Relaxed structures: P63/mmc InGaO3(10-12) on P-3m1 ZrSe2(0001)

2 cells of InGaO3(10-12) on 7 of ZrSe2(0001), with [1-210] along [1-100]; the film is strained by −0.4% and −1.0% in the plane and +0.7% along its normal. The learned potential PET-MAD placed the film on the substrate, for up to three pairs of terminations. DFT then relaxed up to 6 Å on each side of the interface, with the rest of the substrate held and the rest of the film rigid, and the same atoms of each slab alone.

The interface (28 Ga, 28 In, 84 O, 56 Se and 28 Zr atoms), relaxed in r2SCAN+rVV10:
224
Lattice="0 6.5747 0 -13.2856 -3.2873 0 0 0 56" pbc="T T F"
Se -11.386 -2.192 7.181
Se -13.284 1.095 7.181
Se -9.488 1.095 7.181
Se -5.692 1.095 7.181
Se -1.896 1.095 7.181
Se -7.59 4.383 7.181
Se -3.795 4.383 7.181
Zr -11.393 -0.009 8.743
Zr -7.597 -0.009 8.743
Zr -3.801 -0.009 8.743
Zr -9.495 3.279 8.743
Zr -5.699 3.279 8.743
Zr -1.903 3.279 8.743
Zr -0.005 6.566 8.743
Se -9.491 -1.095 10.3
Se -5.695 -1.095 10.3
Se -11.389 2.193 10.3
Se -7.593 2.193 10.3
Se -3.797 2.193 10.3
Se -0.001 2.193 10.3
Se -1.899 5.48 10.3
Se -11.388 -2.192 13.319
Se -9.49 1.096 13.319
Se -5.694 1.096 13.319
Se -1.898 1.096 13.319
Se -7.592 4.383 13.319
Se -3.796 4.383 13.319
Se 0 4.383 13.319
Zr -11.388 0 14.887
Zr -7.592 0 14.887
Zr -3.796 0 14.887
Zr 0 0 14.887
Zr -9.49 3.287 14.887
Zr -5.694 3.287 14.887
Zr -1.898 3.287 14.887
Se -9.49 -1.096 16.454
Se -5.694 -1.096 16.454
Se -11.388 2.192 16.454
Se -7.592 2.192 16.454
Se -3.796 2.192 16.454
Se 0 2.192 16.454
Se -1.898 5.479 16.454
Se -11.388 -2.192 19.512
Se -9.49 1.096 19.512
Se -5.694 1.096 19.512
Se -1.898 1.096 19.512
Se -7.592 4.383 19.512
Se -3.796 4.383 19.512
Se 0 4.383 19.512
Zr -11.388 0 21.079
Zr -7.592 0 21.079
Zr -3.796 0 21.079
Zr 0 0 21.079
Zr -9.49 3.287 21.079
Zr -5.694 3.287 21.079
Zr -1.898 3.287 21.079
Se -9.49 -1.096 22.647
Se -5.694 -1.096 22.647
Se -11.388 2.192 22.647
Se -7.592 2.192 22.647
Se -3.796 2.192 22.647
Se 0 2.192 22.647
Se -1.898 5.479 22.647
Se -9.415 0.956 25.491
Se -7.492 4.237 25.602
Se -11.522 -2.493 25.743
Se -5.626 1.002 25.684
Se -3.814 4.327 25.716
Se -0.056 4.514 25.9
Se -1.767 0.844 25.977
Zr -11.378 -0.18 26.928
Zr -9.519 3.157 27.046
Zr -7.587 -0.122 27.102
Zr -1.908 3.163 27.17
Zr -3.757 -0.072 27.318
Zr -5.696 3.171 27.253
Zr -13.257 3.063 28.342
Se -9.471 -1.286 28.565
Se -13.2 -0.975 28.653
Se -11.015 1.777 28.773
Se -7.563 2.033 28.774
Se -3.805 2.109 28.829
Se -5.83 -1.171 28.852
Se -2.228 5.17 29.092
O -13.088 3.186 30.449
O -0.235 3.212 30.904
O -9.76 3.146 31.129
O -9.807 -0.139 31.179
O -4.762 1.421 31.564
O -4.72 4.668 31.556
Ga -9.282 -1.789 31.661
Ga -9.278 1.504 31.666
In -12.901 -1.764 31.828
In -12.821 1.541 31.845
In -6.027 -0.24 31.881
In -6.05 3.068 31.936
O -7.46 -1.843 32.2
O -7.468 1.438 32.239
Ga -3.176 4.714 32.538
Ga -3.232 1.427 32.585
O -1.454 1.414 33.065
O -1.425 4.789 33.106
O -12.417 3.16 33.201
O -12.397 -0.194 33.337
O -10.267 1.488 33.331
O -10.19 -1.81 33.36
O -3.618 -0.224 33.379
O -3.559 3.077 33.405
Ga -10.651 -0.167 34.135
O -6.148 -0.206 34.114
Ga -10.638 3.128 34.115
O -6.138 3.104 34.126
In -7.523 -1.827 34.53
In -0.859 -0.181 34.519
In -7.489 1.452 34.538
In -0.875 3.106 34.496
O -8.84 -0.165 34.962
O -8.833 3.097 34.962
Ga -4.431 -0.204 35.066
Ga -4.42 3.094 35.073
O -2.638 -0.19 35.842
O -0.353 1.461 35.834
O -11.463 3.1 35.836
O -2.628 3.095 35.847
O -0.348 4.747 35.839
O -11.431 -0.189 35.892
O -4.834 1.446 35.887
O -4.823 4.732 35.9
Ga -11.858 -1.833 36.719
O -7.39 -1.819 36.743
Ga -11.858 1.454 36.719
O -7.39 1.468 36.743
In -8.745 -0.188 37.16
In -2.103 1.453 37.161
In -8.745 3.1 37.16
In -2.103 4.74 37.161
O -10.1 -1.842 37.577
O -10.1 1.445 37.577
Ga -5.633 1.452 37.601
Ga -5.633 4.74 37.601
O -3.867 1.442 38.441
O -3.867 4.73 38.441
O -12.676 -1.834 38.454
O -6.049 -0.191 38.482
O -1.576 -0.178 38.496
O -12.676 1.453 38.454
O -6.049 3.097 38.482
O -1.576 3.109 38.496
Ga -13.095 -0.19 39.333
Ga -13.095 3.098 39.333
O -8.627 -0.175 39.357
O -8.627 3.112 39.357
In -9.981 -1.831 39.774
In -3.339 -0.191 39.775
In -9.981 1.456 39.774
In -3.339 3.097 39.775
O -11.337 -0.199 40.191
Ga -6.87 -0.191 40.215
O -11.337 3.089 40.191
Ga -6.87 3.096 40.215
O -5.104 -0.201 41.055
O -7.286 1.453 41.096
O -2.813 1.465 41.11
O -5.104 3.086 41.055
O -0.627 3.097 41.068
O -7.286 4.74 41.096
O -2.813 4.753 41.11
O -0.627 6.384 41.068
Ga -1.046 1.454 41.947
Ga -1.046 4.741 41.947
O -9.864 -1.819 41.971
O -9.864 1.468 41.971
In -11.218 -0.188 42.388
In -4.576 1.453 42.389
In -11.218 3.1 42.388
In -4.576 4.74 42.389
O -12.574 -1.842 42.805
Ga -8.107 -1.835 42.829
O -12.574 1.445 42.805
Ga -8.107 1.452 42.829
O -1.896 1.454 43.624
O -1.896 4.741 43.624
O -8.514 -0.189 43.713
O -4.076 -0.189 43.743
O -6.331 1.455 43.697
O -8.514 3.098 43.713
O -4.076 3.099 43.743
O -6.331 4.742 43.697
Ga -2.275 -0.19 44.435
Ga -2.275 3.098 44.435
O -11.096 -0.192 44.583
O -11.096 3.095 44.583
In -12.412 -1.835 45.003
In -5.895 -0.189 45.031
In -12.412 1.452 45.003
In -5.895 3.099 45.031
O -0.513 3.096 45.307
O -0.513 6.383 45.307
Ga -9.32 -0.192 45.489
Ga -9.32 3.095 45.489
O -2.935 -0.189 46.213
O -2.935 3.099 46.213
O -9.835 -1.836 46.306
O -7.579 -0.193 46.306
O -9.835 1.451 46.306
O -7.579 3.095 46.306
O -5.202 1.457 46.414
O -5.202 4.744 46.414
Ga -3.478 1.454 46.986
Ga -3.478 4.742 46.986
O -12.64 -1.835 47.287
O -12.64 1.452 47.287
In -0.777 -0.189 47.46
In -0.777 3.099 47.46
In -7.028 1.47 47.833
In -7.028 4.757 47.833
Ga -10.811 -1.837 47.959
Ga -10.811 1.45 47.959
O -2.012 1.456 48.121
O -2.012 4.743 48.121
O -10.569 -0.193 48.641
O -10.569 3.094 48.641
O -6.608 -0.172 48.895
O -6.608 3.115 48.895

The strained slab of P63/mmc InGaO3(10-12) alone (28 Ga, 28 In and 84 O atoms), relaxed in r2SCAN+rVV10:
140
Lattice="0 6.5747 0 -13.2856 -3.2873 0 0 0 32" pbc="T T F"
O -0.061 6.302 6.867
O -0.319 3.015 6.959
O -9.439 -0.267 7.135
O -9.399 3.02 7.125
O -4.694 1.378 7.675
O -4.694 4.661 7.675
Ga -9.176 -1.911 7.811
Ga -9.176 1.377 7.811
In -13.018 -1.913 7.942
In -13.018 1.369 7.942
In -5.928 -0.268 8.307
In -5.937 3.02 8.3
O -7.361 1.372 8.485
O -7.361 4.668 8.485
Ga -3.229 1.378 8.799
Ga -3.229 4.659 8.799
O -1.51 1.363 9.386
O -1.51 4.673 9.386
O -10.163 -1.913 9.46
O -12.41 -0.267 9.473
O -10.163 1.379 9.46
O -12.42 3.021 9.493
O -3.762 -0.269 9.575
O -3.752 3.019 9.581
Ga -10.675 -0.267 10.276
Ga -10.682 3.02 10.279
O -6.191 -0.267 10.464
O -6.189 3.02 10.458
In -0.814 3.017 10.744
In -7.581 1.378 10.769
In -7.581 4.664 10.769
In -0.815 6.304 10.757
O -8.903 -0.266 11.187
O -8.903 3.022 11.189
Ga -4.434 -0.27 11.341
Ga -4.434 3.018 11.341
O -2.636 -0.272 12.045
O -2.634 3.015 12.042
O -11.473 -0.271 12.063
O -0.37 1.377 12.092
O -11.474 3.016 12.07
O -0.37 4.657 12.091
O -4.813 1.374 12.155
O -4.813 4.661 12.155
Ga -11.884 -1.914 12.948
Ga -11.884 1.373 12.948
O -7.416 1.388 12.972
O -7.416 4.675 12.972
In -8.771 -0.268 13.389
In -2.129 1.372 13.39
In -8.771 3.019 13.389
In -2.129 4.66 13.39
O -10.126 -1.923 13.806
O -10.126 1.364 13.806
Ga -5.659 1.372 13.83
Ga -5.659 4.659 13.83
O -12.702 -1.915 14.683
O -6.075 -0.271 14.711
O -1.602 -0.259 14.725
O -12.702 1.373 14.683
O -3.893 1.362 14.67
O -6.075 3.016 14.711
O -1.602 3.028 14.725
O -3.893 4.649 14.67
Ga -13.121 -0.27 15.562
O -8.653 -0.256 15.586
Ga -13.121 3.017 15.562
O -8.653 3.031 15.586
In -10.008 -1.912 16.003
In -3.366 -0.271 16.004
In -10.008 1.375 16.003
In -3.366 3.016 16.004
O -11.363 -0.279 16.42
Ga -6.896 -0.272 16.444
O -11.363 3.008 16.42
Ga -6.896 3.015 16.444
O -5.13 -0.282 17.284
O -7.312 1.372 17.325
O -2.839 1.385 17.339
O -5.13 3.006 17.284
O -0.653 3.016 17.297
O -7.312 4.66 17.325
O -2.839 4.672 17.339
O -0.653 6.304 17.297
O -9.89 -1.9 18.2
O -9.89 1.388 18.2
Ga -1.072 1.373 18.177
Ga -1.072 4.661 18.177
In -11.244 -0.268 18.617
In -4.602 1.372 18.618
In -11.244 3.019 18.617
In -4.602 4.66 18.618
O -12.6 -1.923 19.034
O -12.6 1.365 19.034
Ga -8.133 -1.916 19.058
Ga -8.133 1.372 19.058
O -8.54 -0.27 19.942
O -6.357 1.374 19.926
O -1.922 1.373 19.853
O -8.54 3.018 19.942
O -6.357 4.661 19.926
O -1.922 4.66 19.853
O -4.102 -0.269 19.972
O -4.102 3.018 19.972
Ga -2.301 -0.27 20.664
Ga -2.301 3.017 20.664
O -11.122 -0.273 20.812
O -11.122 3.015 20.812
In -12.438 -1.916 21.232
In -12.438 1.371 21.232
In -5.921 -0.269 21.261
In -5.921 3.018 21.261
O -0.539 3.015 21.536
O -0.539 6.302 21.536
Ga -9.346 -0.273 21.718
Ga -9.346 3.014 21.718
O -2.961 -0.269 22.442
O -2.961 3.018 22.442
O -9.861 -1.917 22.535
O -7.605 -0.273 22.535
O -9.861 1.37 22.535
O -7.605 3.014 22.535
O -5.228 1.376 22.643
O -5.228 4.664 22.643
Ga -3.504 1.374 23.215
Ga -3.504 4.661 23.215
O -12.666 -1.916 23.516
O -12.666 1.371 23.516
In -0.803 3.018 23.689
In -0.803 6.305 23.689
In -7.054 1.389 24.062
In -7.054 4.677 24.062
Ga -10.837 -1.917 24.188
Ga -10.837 1.37 24.188
O -2.038 1.375 24.351
O -2.038 4.662 24.351
O -10.595 -0.274 24.87
O -10.595 3.013 24.87
O -6.634 -0.253 25.124
O -6.634 3.035 25.124
